Relaxed crystal structures

La2Al4O9 (Pbam), relaxed in r2SCAN:
{"group": "Pbam", "cell": {"a": 7.639, "b": 8.395, "c": 5.666}, "sites": [["La", "4g", 0.1489, 0.325, 0], ["Al", "4e", 0, 0, 0.2588], ["Al", "4h", 0.1425, 0.6612, 0.5], ["O", "2d", 0, 0.5, 0.5], ["O", "4g", 0.1533, 0.0514, 0], ["O", "4h", 0.1479, 0.0727, 0.5], ["O", "8i", 0.103, 0.782, 0.2499]]}

LaOBr (P4/nmm), relaxed in r2SCAN:
{"group": "P4/nmm", "origin": 2, "cell": {"a": 4.142, "c": 7.646}, "sites": [["La", "2c", 0.25, 0.25, 0.1572], ["O", "2a", 0.75, 0.25, 0], ["Br", "2c", 0.25, 0.25, 0.6427]]}

La2MgAl2O7 (P-421m), relaxed in r2SCAN:
{"group": "P-42_1m", "cell": {"a": 8.003, "c": 5.201}, "sites": [["La", "4e", 0.3318, 0.1682, 0.5063], ["Mg", "2a", 0, 0, 0], ["Al", "4e", 0.1418, 0.3582, 0.9444], ["O", "2c", 0.5, 0, 0.186], ["O", "4e", 0.1393, 0.3607, 0.2796], ["O", "8f", 0.0852, 0.1749, 0.7809]]}

La2BeAl2O7 (P-421m), relaxed in r2SCAN:
{"group": "P-42_1m", "cell": {"a": 7.709, "c": 5.166}, "sites": [["La", "4e", 0.3327, 0.1673, 0.5105], ["Be", "2a", 0, 0, 0], ["Al", "4e", 0.147, 0.353, 0.9645], ["O", "2c", 0.5, 0, 0.173], ["O", "4e", 0.1361, 0.3639, 0.3019], ["O", "8f", 0.0881, 0.1559, 0.8159]]}

LaAlBr6 (C2/c), relaxed in r2SCAN:
{"group": "C2/c", "cell": {"a": 13.123, "b": 15.431, "c": 7.545, "beta": 114.81}, "sites": [["La", "4e", 0, 0.0773, 0.25], ["Al", "4e", 0, 0.3311, 0.25], ["Br", "8f", 0.8616, 0.0536, 0.8293], ["Br", "8f", 0.886, 0.2321, 0.3315], ["Br", "8f", 0.8892, 0.4059, 0.981]]}

LaAlBr6 (P-1), relaxed in r2SCAN:
{"group": "P-1", "cell": {"a": 9.558, "b": 10.439, "c": 7.185, "alpha": 79.92, "beta": 109.59, "gamma": 75.24}, "sites": [["La", "2i", 0.1576, -0.001, 0.3152], ["Al", "2i", 0.363, 0.2882, 0.3012], ["Br", "2i", 1.0026, 0.1778, 0.8825], ["Br", "2i", 0.1701, 0.8631, 0.7161], ["Br", "2i", 0.1723, 0.2685, 0.4305], ["Br", "2i", 0.4355, 0.079, 0.2185], ["Br", "2i", 0.2787, 0.474, 0.031], ["Br", "2i", 0.5797, 0.2837, 0.5817]]}

La2Si2O7 (C2/m), relaxed in r2SCAN:
{"group": "C2/m", "cell": {"a": 7.269, "b": 9.497, "c": 4.77, "beta": 100.81}, "sites": [["La", "4g", 0, 0.3029, 0], ["Si", "4i", 0.2116, 0, 0.4194], ["O", "2c", 0, 0, 0.5], ["O", "4i", 0.3647, 0, 0.7146], ["O", "8j", 0.2344, 0.1415, 0.2347]]}

La2Si2O7 (P-1), relaxed in r2SCAN:
{"group": "P-1", "cell": {"a": 6.259, "b": 5.705, "c": 4.588, "alpha": 86.58, "beta": 100.19, "gamma": 74.16}, "sites": [["La", "2i", 0.289, 0.3127, -0.0968], ["Si", "2i", 0.2214, 0.8, 0.4178], ["O", "1b", 0, 0, 0.5], ["O", "2i", 0.3894, 0.6615, 0.7266], ["O", "2i", 0.3479, 0.9434, 0.2235], ["O", "2i", 0.1215, 0.5954, 0.2497]]}

LaAlI6 (P-1), relaxed in r2SCAN:
{"group": "P-1", "cell": {"a": 10.414, "b": 11.08, "c": 7.739, "alpha": 78.84, "beta": 109.3, "gamma": 77.87}, "sites": [["La", "2i", 0.1522, 0.9986, 0.3083], ["Al", "2i", 0.3674, 0.2833, 0.2937], ["I", "2i", -0.0015, 0.1909, 0.8799], ["I", "2i", 0.1699, 0.8727, 0.7217], ["I", "2i", 0.183, 0.2609, 0.4447], ["I", "2i", 0.4242, 0.0706, 0.2032], ["I", "2i", 0.2783, 0.4759, 0.0142], ["I", "2i", 0.5924, 0.2865, 0.5628]]}

La3Al5SiO14 (P3), relaxed in r2SCAN:
{"group": "P3", "cell": {"a": 8.081, "c": 4.962}, "sites": [["La", "3d", 0.407, -0.0085, 0], ["Al", "1a", 0, 0, -0.0102], ["Al", "3d", 0.7625, 0.0021, 0.5007], ["Al", "1b", "1/3", "2/3", 0.5247], ["Si", "1c", "2/3", "1/3", 0.4613], ["O", "1b", "1/3", "2/3", 0.1753], ["O", "1c", "2/3", "1/3", 0.7857], ["O", "3d", 0.4632, 0.2892, 0.3285], ["O", "3d", 0.3198, 0.4615, 0.6646], ["O", "3d", 0.2127, 0.0704, 0.7473], ["O", "3d", 0.1042, 0.221, 0.216]]}

LaAlBr6 (Pnna), relaxed in r2SCAN:
{"group": "Pnna", "cell": {"a": 7.082, "b": 10.347, "c": 18.546}, "sites": [["La", "4c", 0.25, 0, 0.0813], ["Al", "4d", 0.307, 0.25, 0.25], ["Br", "8e", 0.5855, 0.1539, 0.0385], ["Br", "8e", 0.4939, 0.0704, 0.23], ["Br", "8e", 0.1188, 0.2675, 0.1479]]}

LaAlBr6 (P4122), relaxed in r2SCAN:
{"group": "P4_122", "cell": {"a": 11.569, "c": 11.64}, "sites": [["La", "4c", 0.1621, 0.1621, 0.375], ["Al", "4b", 0.5, 0.7846, 0], ["Br", "8d", 0.0938, 0.1463, 0.6238], ["Br", "8d", 0.3434, 0.3234, 0.5532], ["Br", "8d", 0.4246, 0.0888, 0.3641]]}
